Relaxed structures from a DFT study of these cases:
- (cyclopentadienyl)tris(dimethylamido)hafnium adsorbed on a full inhibitor layer of HCOOH (bound by HCOOH → CHO2* + ½ H2; 6.7 per nm²) on bare Cu(111)
- the reaction HfCp(NMe2)3 → C11H22HfN3* + H* (by C-H scission; HfCp(NMe2)3 = (cyclopentadienyl)tris(dimethylamido)hafnium) at a full inhibitor layer of HCOOH (bound by HCOOH → CHO2* + ½ H2; 6.7 per nm²) on bare Cu(111)
- the reaction [CHO2]* + HfCp(NMe2)3 → NMe2* + [CHO2]Hf(C5H5)(NMe2)2* (HfCp(NMe2)3 = (cyclopentadienyl)tris(dimethylamido)hafnium) at a full inhibitor layer of HCOOH (bound by HCOOH → CHO2* + ½ H2; 6.7 per nm²) on bare Cu(111)
- the reaction HfCp(NMe2)3 → Hf(C5H5)(NMe2)2* + NMe2* (HfCp(NMe2)3 = (cyclopentadienyl)tris(dimethylamido)hafnium) at a full inhibitor layer of HCOOH (bound by HCOOH → CHO2* + ½ H2; 6.7 per nm²) on bare Cu(111)
- (cyclopentadienyl)tris(dimethylamido)hafnium adsorbed on a full inhibitor layer of HCOOH (bound by HCOOH → CHO2* + ½ H2; 6.7 per nm²), less one molecule per cell, on bare Cu(111)
- the reaction HfCp(NMe2)3 → C11H22HfN3* + H* (by C-H scission; HfCp(NMe2)3 = (cyclopentadienyl)tris(dimethylamido)hafnium) at a full inhibitor layer of HCOOH (bound by HCOOH → CHO2* + ½ H2; 6.7 per nm²), less one molecule per cell, on bare Cu(111)
- the reaction [CHO2]* + HfCp(NMe2)3 → NMe2* + [CHO2]Hf(C5H5)(NMe2)2* (HfCp(NMe2)3 = (cyclopentadienyl)tris(dimethylamido)hafnium) at a full inhibitor layer of HCOOH (bound by HCOOH → CHO2* + ½ H2; 6.7 per nm²), less one molecule per cell, on bare Cu(111)
- the reaction HfCp(NMe2)3 → Hf(C5H5)(NMe2)2* + NMe2* (HfCp(NMe2)3 = (cyclopentadienyl)tris(dimethylamido)hafnium) at a full inhibitor layer of HCOOH (bound by HCOOH → CHO2* + ½ H2; 6.7 per nm²), less one molecule per cell, on bare Cu(111)

They can include metastable forms and reference structures, such as a clean host or a free molecule. Learned potentials proposed many of the starting structures, and made any amorphous part.

A slab (C20Cu108H32HfN3O18), relaxed in r2SCAN+rVV10 with the first 54 atoms held:
182
Lattice="13.0813 0 0 -6.5407 11.3288 0 0 0 27.5" pbc="T T F"
Cu 2.907 0 6
Cu 7.267 0 6
Cu 11.628 0 6
Cu 0.727 1.259 6
Cu 5.087 1.259 6
Cu 9.448 1.259 6
Cu -1.454 2.518 6
Cu 2.907 2.518 6
Cu 7.267 2.518 6
Cu 0.727 3.776 6
Cu 5.087 3.776 6
Cu 9.448 3.776 6
Cu -1.454 5.035 6
Cu 2.907 5.035 6
Cu 7.267 5.035 6
Cu -3.634 6.294 6
Cu 0.727 6.294 6
Cu 5.087 6.294 6
Cu -1.454 7.553 6
Cu 2.907 7.553 6
Cu 7.267 7.553 6
Cu -3.634 8.811 6
Cu 0.727 8.811 6
Cu 5.087 8.811 6
Cu -5.814 10.07 6
Cu -1.453 10.07 6
Cu 2.907 10.07 6
Cu 1.454 0 8.055
Cu 5.814 0 8.055
Cu 10.174 0 8.055
Cu -0.727 1.259 8.055
Cu 3.634 1.259 8.055
Cu 7.994 1.259 8.055
Cu 1.454 2.518 8.055
Cu 5.814 2.518 8.055
Cu 10.174 2.518 8.055
Cu -0.727 3.776 8.055
Cu 3.634 3.776 8.055
Cu 7.994 3.776 8.055
Cu -2.907 5.035 8.055
Cu 1.454 5.035 8.055
Cu 5.814 5.035 8.055
Cu -0.727 6.294 8.055
Cu 3.634 6.294 8.055
Cu 7.994 6.294 8.055
Cu -2.907 7.553 8.055
Cu 1.454 7.553 8.055
Cu 5.814 7.553 8.055
Cu -5.087 8.811 8.055
Cu -0.727 8.811 8.055
Cu 3.634 8.811 8.055
Cu -2.907 10.07 8.055
Cu 1.454 10.07 8.055
Cu 5.814 10.07 8.055
Cu 6.519 1.233 10.083
Cu 10.89 1.241 10.07
Cu 2.164 1.256 10.086
Cu -0.009 2.524 10.094
Cu 4.364 2.512 10.126
Cu 8.72 2.511 10.075
Cu 2.185 3.762 10.129
Cu 6.523 3.758 10.069
Cu 10.899 3.764 10.102
Cu 0.004 5.027 10.146
Cu 4.352 5.026 10.149
Cu 8.707 5.026 10.064
Cu -2.182 6.276 10.12
Cu 6.523 6.312 10.119
Cu 8.707 7.517 10.1
Cu -2.175 8.786 10.091
Cu 2.151 8.762 10.13
Cu 6.523 8.798 10.143
Cu -0.024 10.025 10.138
Cu 4.353 10.041 10.098
Cu -4.373 10.076 10.085
Cu -2.183 11.305 10.117
Cu 2.168 11.297 10.059
Cu 6.528 11.304 10.091
Cu 2.181 6.273 10.177
Cu -0.017 7.523 10.155
Cu 4.346 7.531 10.154
Cu 7.246 4.997 12.032
Cu -3.663 8.801 12.02
Cu 2.887 0.002 12.118
Cu 5.167 1.216 12.149
Cu 9.392 1.232 12.092
Cu 0.735 1.251 12.065
Cu 2.939 2.462 12.131
Cu 7.294 2.47 12.075
Cu 11.528 2.517 12.102
Cu 0.737 3.736 12.146
Cu 9.378 3.732 12.096
Cu -1.454 4.981 12.147
Cu 9.399 6.234 12.132
Cu -5.806 10.091 12.138
Cu 2.864 10.088 12.084
Cu 0.737 11.304 12.084
Cu 5.008 11.301 12.091
Cu 5.139 3.729 12.165
Cu 2.934 4.98 12.206
Cu 0.707 6.287 12.194
Cu 5.122 6.291 12.188
Cu -1.532 7.511 12.172
Cu 2.917 7.555 12.213
Cu 7.289 7.558 12.201
Cu 0.697 8.824 12.205
Cu 5.066 8.854 12.18
Cu -1.501 10.039 12.188
O -0.702 1.313 13.515
O 2.855 1.275 13.908
O 9.187 5.059 13.857
O 5.797 3.912 14.043
O 5.084 1.184 14.141
O 0.909 3.553 14.093
O -1.691 4.711 14.087
O 5.459 6.129 14.135
O 0.622 6.45 14.137
O -2.106 7.583 14.108
O 7.739 7.892 14.122
O -2.245 9.825 14.072
O -5.587 10.132 14.104
O 2.891 4.616 14.151
O 3.132 7.671 14.174
O 0.565 8.7 14.164
O 4.894 9.061 14.154
H 8.537 2.299 14.334
H 2.37 11.182 14.298
C 10.239 4.814 14.544
C 3.927 1.189 14.594
C 5.712 5.016 14.645
C -2.3 8.702 14.637
C 1.889 4.072 14.679
C 0.604 7.564 14.705
C 4.032 8.34 14.723
C 7.618 9.016 14.67
C -0.78 1.386 14.807
H 0.852 11.034 15.189
H 0.105 1.004 15.329
H 7.055 2.028 15.262
C 1.93 11.177 15.344
O 11.312 1.817 15.388
C 8.135 2.167 15.38
H 10.104 4.641 15.619
H 3.801 1.119 15.684
H 5.893 4.995 15.731
H -2.553 8.704 15.71
H 1.879 4.032 15.779
H 0.607 7.548 15.807
H 4.07 8.307 15.823
H 7.639 9.026 15.772
H 2.333 10.297 15.845
H 8.314 3.11 15.908
N 8.775 1.058 16.022
H 5.202 10.354 16.26
H -0.704 4.691 16.536
H -0.213 3.064 16.986
C 5.039 10.76 17.249
C -0.782 3.929 17.327
H 0.237 0.802 17.522
Hf 10.208 1.62 17.454
H -2.733 5.612 17.455
H 6.984 1.402 17.647
N 10.917 3.579 17.606
C 12.399 0.381 17.902
H 3.131 9.8 17.894
C 10.232 4.744 18.127
C 3.95 10.473 18.103
H -0.283 4.33 18.225
H 9.167 4.545 18.247
C 7.232 1.783 18.636
N 8.637 2.104 18.728
H 6.603 2.665 18.841
H -2.445 5.062 19.102
C 11.814 0.685 19.154
C 4.094 11.244 19.278
H 6.943 1.018 19.377
H 12.204 1.378 19.884
C 8.94 2.583 20.059
H 3.414 11.253 20.116
H 9.998 2.833 20.159
H 8.365 3.489 20.306
H 8.692 1.834 20.831

A slab (C20Cu108H32HfN3O18), relaxed in r2SCAN+rVV10 with the first 54 atoms held:
182
Lattice="13.0813 0 0 -6.5407 11.3288 0 0 0 27.5" pbc="T T F"
Cu 2.907 0 6
Cu 7.267 0 6
Cu 11.628 0 6
Cu 0.727 1.259 6
Cu 5.087 1.259 6
Cu 9.448 1.259 6
Cu -1.454 2.518 6
Cu 2.907 2.518 6
Cu 7.267 2.518 6
Cu 0.727 3.776 6
Cu 5.087 3.776 6
Cu 9.448 3.776 6
Cu -1.454 5.035 6
Cu 2.907 5.035 6
Cu 7.267 5.035 6
Cu -3.634 6.294 6
Cu 0.727 6.294 6
Cu 5.087 6.294 6
Cu -1.454 7.553 6
Cu 2.907 7.553 6
Cu 7.267 7.553 6
Cu -3.634 8.811 6
Cu 0.727 8.811 6
Cu 5.087 8.811 6
Cu -5.814 10.07 6
Cu -1.453 10.07 6
Cu 2.907 10.07 6
Cu 1.454 0 8.055
Cu 5.814 0 8.055
Cu 10.174 0 8.055
Cu -0.727 1.259 8.055
Cu 3.634 1.259 8.055
Cu 7.994 1.259 8.055
Cu 1.454 2.518 8.055
Cu 5.814 2.518 8.055
Cu 10.174 2.518 8.055
Cu -0.727 3.776 8.055
Cu 3.634 3.776 8.055
Cu 7.994 3.776 8.055
Cu -2.907 5.035 8.055
Cu 1.454 5.035 8.055
Cu 5.814 5.035 8.055
Cu -0.727 6.294 8.055
Cu 3.634 6.294 8.055
Cu 7.994 6.294 8.055
Cu -2.907 7.553 8.055
Cu 1.454 7.553 8.055
Cu 5.814 7.553 8.055
Cu -5.087 8.811 8.055
Cu -0.727 8.811 8.055
Cu 3.634 8.811 8.055
Cu -2.907 10.07 8.055
Cu 1.454 10.07 8.055
Cu 5.814 10.07 8.055
Cu 6.514 1.228 10.082
Cu 10.904 1.236 10.082
Cu 2.155 1.254 10.115
Cu -0.026 2.503 10.121
Cu 4.356 2.503 10.111
Cu 8.734 2.519 10.087
Cu 6.529 3.747 10.072
Cu 2.153 3.757 10.094
Cu 10.897 3.77 10.114
Cu 0.002 5.026 10.14
Cu 4.341 5.013 10.099
Cu 8.686 5.021 10.096
Cu -2.184 6.283 10.114
Cu 2.169 6.262 10.103
Cu 6.518 6.273 10.107
Cu 4.36 7.546 10.096
Cu 8.716 7.53 10.103
Cu -2.193 8.795 10.122
Cu 2.153 8.817 10.118
Cu 6.532 8.785 10.123
Cu -0.028 10.023 10.133
Cu -4.35 10.081 10.106
Cu 4.351 10.051 10.123
Cu -2.186 11.309 10.137
Cu 2.182 11.292 10.09
Cu 6.547 11.285 10.098
Cu -0.016 7.528 10.162
Cu 2.891 7.554 12.047
Cu 0.684 1.218 12.136
Cu 9.423 1.237 12.071
Cu 7.308 2.447 12.064
Cu 2.907 2.519 12.101
Cu 11.524 2.506 12.142
Cu 5.125 3.735 12.12
Cu 9.39 3.762 12.143
Cu -1.416 5.024 12.126
Cu 2.895 4.988 12.13
Cu 7.2 4.961 12.12
Cu 9.399 6.242 12.109
Cu 4.999 6.304 12.121
Cu 7.243 7.446 12.123
Cu -3.67 8.812 12.102
Cu 7.29 10.015 12.134
Cu 0.734 11.31 12.072
Cu 5.103 11.311 12.097
Cu 2.901 0.058 12.162
Cu 5.147 1.266 12.169
Cu 0.687 3.701 12.152
Cu 0.761 6.28 12.187
Cu -1.516 7.543 12.173
Cu 0.731 8.811 12.212
Cu 5.08 8.8 12.166
Cu -1.461 10.073 12.183
Cu 2.911 10.09 12.218
O -0.319 0.559 13.895
O 3.042 3.936 13.926
O 6.215 4.398 13.895
O 9.375 4.979 13.853
O -4.797 9.425 13.897
O 2.837 0.774 14.043
O 4.982 1.449 14.131
O 11.317 2.256 14.133
O 0.861 3.463 14.13
O -1.479 5.061 14.096
O 4.87 6.182 14.101
O 1.194 6.402 14.122
O 7.5 7.336 14.108
O -2.072 7.735 14.094
O 5.15 9.022 14.134
O -1.709 9.949 14.149
O 0.843 8.622 14.179
O 3.248 10.223 14.189
H 7.467 2.244 14.42
C -2.632 5.086 14.544
C 3.892 1.114 14.646
C 12.077 1.38 14.585
C 1.987 3.705 14.597
C 5.573 5.272 14.57
C 7.881 8.425 14.573
H 9.02 1.405 14.656
C 1.068 7.507 14.709
C -1.97 8.846 14.677
C 4.24 9.657 14.715
H 7.486 0.535 14.886
C 7.991 1.49 15.041
H -2.767 5.216 15.625
H 3.839 1.135 15.746
H 12.159 1.284 15.678
H 2.1 3.701 15.692
H 5.658 5.194 15.661
H 7.894 8.543 15.667
H 1.171 7.498 15.806
H -2.13 8.84 15.766
H 4.319 9.731 15.813
H 8.146 3.945 15.947
H 1.836 10.164 16.144
H -0.775 10.628 16.119
H 9.682 3.125 16.279
N 7.974 1.893 16.426
H 5.454 3.058 16.487
C 8.626 3.183 16.578
C 1.2 10.169 17.018
C -0.194 10.404 17.002
H 3.903 2.844 17.324
C 4.963 3.123 17.459
H 8.593 3.526 17.616
H 4.961 4.177 17.788
Hf 7.259 1.071 18.148
C -0.664 10.359 18.341
N 5.623 2.27 18.417
C 1.597 9.994 18.36
H 2.604 9.806 18.7
H -1.683 10.511 18.665
C 0.447 10.112 19.182
H 3.893 1.867 19.58
H 7.558 3.592 19.643
C 4.921 2.251 19.682
N 8.395 1.658 19.769
H 4.847 3.259 20.12
H 9.274 3.564 20.101
C 8.31 3.041 20.211
H 0.426 10.037 20.259
H 5.444 1.62 20.409
H 2.845 11.224 20.354
C 9.323 0.948 20.622
H 10.338 1.371 20.558
H 8.033 3.1 21.275
H 9.022 1.01 21.679

A slab (C20Cu108H32HfN3O18), relaxed in r2SCAN+rVV10 with the first 54 atoms held:
182
Lattice="13.0813 0 0 -6.5407 11.3288 0 0 0 27.5" pbc="T T F"
Cu 2.907 0 6
Cu 7.267 0 6
Cu 11.628 0 6
Cu 0.727 1.259 6
Cu 5.087 1.259 6
Cu 9.448 1.259 6
Cu -1.454 2.518 6
Cu 2.907 2.518 6
Cu 7.267 2.518 6
Cu 0.727 3.776 6
Cu 5.087 3.776 6
Cu 9.448 3.776 6
Cu -1.454 5.035 6
Cu 2.907 5.035 6
Cu 7.267 5.035 6
Cu -3.634 6.294 6
Cu 0.727 6.294 6
Cu 5.087 6.294 6
Cu -1.454 7.553 6
Cu 2.907 7.553 6
Cu 7.267 7.553 6
Cu -3.634 8.811 6
Cu 0.727 8.811 6
Cu 5.087 8.811 6
Cu -5.814 10.07 6
Cu -1.453 10.07 6
Cu 2.907 10.07 6
Cu 1.454 0 8.055
Cu 5.814 0 8.055
Cu 10.174 0 8.055
Cu -0.727 1.259 8.055
Cu 3.634 1.259 8.055
Cu 7.994 1.259 8.055
Cu 1.454 2.518 8.055
Cu 5.814 2.518 8.055
Cu 10.174 2.518 8.055
Cu -0.727 3.776 8.055
Cu 3.634 3.776 8.055
Cu 7.994 3.776 8.055
Cu -2.907 5.035 8.055
Cu 1.454 5.035 8.055
Cu 5.814 5.035 8.055
Cu -0.727 6.294 8.055
Cu 3.634 6.294 8.055
Cu 7.994 6.294 8.055
Cu -2.907 7.553 8.055
Cu 1.454 7.553 8.055
Cu 5.814 7.553 8.055
Cu -5.087 8.811 8.055
Cu -0.727 8.811 8.055
Cu 3.634 8.811 8.055
Cu -2.907 10.07 8.055
Cu 1.454 10.07 8.055
Cu 5.814 10.07 8.055
Cu 2.158 11.305 10.025
Cu 2.183 1.235 10.112
Cu 6.524 1.246 10.136
Cu 10.886 1.228 10.071
Cu 0 2.5 10.081
Cu 4.369 2.502 10.107
Cu 8.701 2.492 10.078
Cu 6.546 3.746 10.086
Cu -2.183 3.789 10.06
Cu 2.156 3.758 10.078
Cu 4.351 5.019 10.101
Cu 8.701 5.046 10.094
Cu 2.165 6.263 10.112
Cu 6.522 6.29 10.111
Cu 4.354 7.555 10.081
Cu 2.16 8.788 10.108
Cu 6.529 8.783 10.1
Cu -0.015 10.022 10.145
Cu -4.33 10.058 10.124
Cu 4.361 10.069 10.105
Cu 6.532 11.315 10.081
Cu -0.019 5.023 10.156
Cu -2.189 6.292 10.163
Cu -0.02 7.53 10.164
Cu 8.721 7.539 10.156
Cu -2.198 8.789 10.175
Cu -2.171 11.3 10.161
Cu 11.561 2.499 12.023
Cu 9.435 3.728 12.028
Cu 7.256 10.061 12.04
Cu 0.715 1.232 12.111
Cu 9.452 1.226 12.098
Cu 2.926 2.51 12.074
Cu 0.667 3.68 12.136
Cu 5.133 3.765 12.113
Cu 2.885 4.962 12.107
Cu 7.238 5.03 12.09
Cu 5.031 6.315 12.105
Cu 2.922 7.532 12.084
Cu 5.054 8.895 12.147
Cu 2.893 10.094 12.082
Cu 0.755 11.303 12.1
Cu 2.888 0.021 12.199
Cu 11.613 0.036 12.163
Cu 5.125 1.262 12.192
Cu 7.331 2.482 12.18
Cu -1.483 4.969 12.184
Cu 0.73 6.228 12.179
Cu 9.402 6.227 12.199
Cu -1.478 7.523 12.219
Cu 7.199 7.547 12.154
Cu -3.692 8.812 12.222
Cu 0.786 8.76 12.23
Cu -1.415 10.051 12.21
H 8.729 0.012 13.029
O 6.135 4.514 13.845
O 12.599 0.469 13.9
O 3.019 3.881 13.883
O 4.075 6.83 13.889
O 2.846 0.502 14.141
O 0.85 3.344 14.109
O -1.743 4.705 14.127
O 9.337 5.739 14.147
O 1.044 6.236 14.135
O 7.16 7.544 14.127
O 4.908 1.417 14.163
O 7.52 2.783 14.198
O -1.514 7.683 14.195
O 1.324 8.468 14.192
O -4.105 8.868 14.182
O 4.745 8.954 14.18
O -1.341 9.926 14.19
C 1.979 3.615 14.56
C 6.813 3.732 14.585
C 4.462 7.811 14.595
C 3.865 0.977 14.703
C -2.762 5.17 14.688
C 1.259 7.321 14.713
C 8.057 8.197 14.71
C -1.468 8.807 14.745
H 0.943 10.876 14.917
H 2.783 10.57 15.031
C 12.317 0.743 15.091
C 1.897 11.068 15.409
O 11.145 0.808 15.555
H 2.108 3.604 15.654
H 6.761 3.94 15.665
H 4.531 7.622 15.677
H 0.085 0.934 15.765
H 3.827 1.03 15.805
H -2.81 5.052 15.784
H 1.417 7.269 15.805
H 8.029 8.189 15.812
H -1.528 8.816 15.847
H -1.024 3.131 15.939
H 6.478 0.953 16.155
N 8.525 0.51 16.419
H 5.683 9.669 16.537
C 7.281 1.128 16.873
H 0.437 3.236 16.927
H 3.109 9.047 16.87
H 7.435 2.199 16.986
C -0.663 3.247 16.957
H -0.948 4.261 17.289
C 5.108 9.84 17.435
C 3.748 9.505 17.609
Hf 10.493 0.757 17.654
H 7.021 0.729 17.856
N -1.181 2.249 17.863
H 9.582 3.484 17.883
C 5.557 10.474 18.62
H 8.036 3.409 18.746
C 9.106 3.155 18.811
H 6.551 10.855 18.8
C 3.345 9.939 18.888
N 9.306 1.734 19.044
H 0.418 2.445 19.236
C -0.681 2.515 19.198
H 2.355 9.836 19.303
H -0.948 3.53 19.531
C 4.464 10.537 19.52
H 9.525 3.759 19.63
H 11.992 1.817 19.93
H 7.486 1.504 20.104
C 8.572 1.354 20.226
H 8.734 0.311 20.489
H 4.481 10.965 20.51
H 8.871 1.968 21.091

A slab (C20Cu108H32HfN3O18), relaxed in r2SCAN+rVV10 with the first 54 atoms held:
182
Lattice="13.0813 0 0 -6.5407 11.3288 0 0 0 27.5" pbc="T T F"
Cu 2.907 0 6
Cu 7.267 0 6
Cu 11.628 0 6
Cu 0.727 1.259 6
Cu 5.087 1.259 6
Cu 9.448 1.259 6
Cu -1.454 2.518 6
Cu 2.907 2.518 6
Cu 7.267 2.518 6
Cu 0.727 3.776 6
Cu 5.087 3.776 6
Cu 9.448 3.776 6
Cu -1.454 5.035 6
Cu 2.907 5.035 6
Cu 7.267 5.035 6
Cu -3.634 6.294 6
Cu 0.727 6.294 6
Cu 5.087 6.294 6
Cu -1.454 7.553 6
Cu 2.907 7.553 6
Cu 7.267 7.553 6
Cu -3.634 8.811 6
Cu 0.727 8.811 6
Cu 5.087 8.811 6
Cu -5.814 10.07 6
Cu -1.453 10.07 6
Cu 2.907 10.07 6
Cu 1.454 0 8.055
Cu 5.814 0 8.055
Cu 10.174 0 8.055
Cu -0.727 1.259 8.055
Cu 3.634 1.259 8.055
Cu 7.994 1.259 8.055
Cu 1.454 2.518 8.055
Cu 5.814 2.518 8.055
Cu 10.174 2.518 8.055
Cu -0.727 3.776 8.055
Cu 3.634 3.776 8.055
Cu 7.994 3.776 8.055
Cu -2.907 5.035 8.055
Cu 1.454 5.035 8.055
Cu 5.814 5.035 8.055
Cu -0.727 6.294 8.055
Cu 3.634 6.294 8.055
Cu 7.994 6.294 8.055
Cu -2.907 7.553 8.055
Cu 1.454 7.553 8.055
Cu 5.814 7.553 8.055
Cu -5.087 8.811 8.055
Cu -0.727 8.811 8.055
Cu 3.634 8.811 8.055
Cu -2.907 10.07 8.055
Cu 1.454 10.07 8.055
Cu 5.814 10.07 8.055
Cu 2.168 11.318 10.033
Cu 2.196 1.245 10.098
Cu 6.525 1.24 10.123
Cu 10.894 1.245 10.07
Cu -0.024 2.509 10.095
Cu 4.365 2.509 10.115
Cu 8.73 2.505 10.109
Cu 6.538 3.742 10.086
Cu 2.151 3.755 10.089
Cu 10.9 3.772 10.124
Cu 4.352 5.022 10.121
Cu 8.685 5.021 10.083
Cu 2.164 6.248 10.095
Cu -2.193 6.279 10.107
Cu 6.517 6.294 10.129
Cu -0.011 7.532 10.149
Cu 4.366 7.546 10.082
Cu 8.709 7.539 10.118
Cu -2.184 8.808 10.098
Cu 2.148 8.808 10.086
Cu -0.014 10.038 10.143
Cu 4.348 10.037 10.086
Cu 6.559 11.282 10.084
Cu -0.011 5.024 10.153
Cu 6.531 8.801 10.152
Cu -4.353 10.063 10.169
Cu -2.184 11.309 10.15
Cu 0.701 1.222 12.047
Cu 2.874 7.546 12.006
Cu 5.115 11.301 12.038
Cu 9.46 1.18 12.107
Cu 11.573 2.45 12.135
Cu 2.898 2.523 12.091
Cu 7.33 2.456 12.129
Cu 5.113 3.757 12.129
Cu 9.421 3.77 12.112
Cu 2.876 4.987 12.132
Cu 7.184 5.024 12.095
Cu 9.381 6.232 12.1
Cu -1.48 7.536 12.121
Cu -3.612 8.79 12.131
Cu 2.892 10.081 12.103
Cu 0.764 11.298 12.117
Cu 2.888 0.036 12.221
Cu 5.118 1.265 12.177
Cu 0.66 3.69 12.151
Cu -1.439 5.039 12.17
Cu 0.741 6.271 12.192
Cu 4.997 6.33 12.161
Cu 7.241 7.532 12.165
Cu 0.744 8.78 12.226
Cu 5.021 8.843 12.178
Cu -1.421 10.084 12.185
Cu 7.266 10.061 12.234
H 2.196 11.299 13.097
O 2.965 3.841 13.904
O 6.203 4.399 13.853
O 9.279 5.029 13.863
O -2.649 8.057 13.924
O 4.937 1.466 14.143
O 11.029 2.367 14.057
O 7.534 2.614 14.121
O 0.772 3.436 14.148
O 4.397 6.544 14.07
O 7.405 7.545 14.128
O 2.871 0.567 14.163
O -1.588 5.209 14.162
O 1.073 6.355 14.155
O 1.087 8.605 14.208
O 4.632 8.78 14.167
O -5.605 9.798 14.192
O -1.47 9.942 14.207
C 6.854 3.563 14.554
C 1.914 3.656 14.595
C -2.753 5.122 14.582
C -2.076 8.945 14.633
H -0.586 1.129 14.727
C 3.888 1.073 14.704
C 1.157 7.464 14.732
C 4.437 7.641 14.669
C 7.501 8.653 14.711
C 11.684 1.836 14.973
H 1.551 10.892 15.476
H 6.8 3.712 15.643
H 2.04 3.677 15.689
H -2.912 5.126 15.671
H -2.128 8.8 15.724
H 3.846 1.194 15.8
H 1.316 7.434 15.825
H 4.277 7.606 15.762
H 7.614 8.62 15.806
H 3.232 10.146 15.771
H 5.401 10.077 15.842
C 2.514 10.931 15.99
O 11.448 2.067 16.194
H 7.505 1.454 16.319
H 0.955 0.23 16.538
N 9.348 0.533 16.804
H 8.806 2.544 16.841
H -0.536 3.892 16.937
C 5.699 10.299 16.858
C 8.34 1.57 17.011
C -6.265 11.077 17.228
Hf 11.343 1.047 18.032
H 8.001 1.53 18.045
C -0.23 3.882 17.982
H 0.873 3.87 18.017
C 5.059 9.858 18.041
H 4.169 9.248 18.09
H -0.544 4.832 18.442
C -6.219 11.134 18.641
N -0.792 2.753 18.695
C 5.776 10.376 19.146
H 1.049 0.341 19.233
N 10.005 1.099 19.614
H 10.033 3.194 19.794
H 3.067 10.361 19.76
H 8.185 0.063 19.934
H 8.433 2.463 20.03
C -0.35 2.79 20.077
C 9.513 2.329 20.205
H 0.749 2.757 20.152
H 5.535 10.232 20.188
C 2.721 11.313 20.16
H -0.757 1.952 20.647
H -0.674 3.717 20.576
H 9.651 2.328 21.298
H 2.806 11.272 21.257
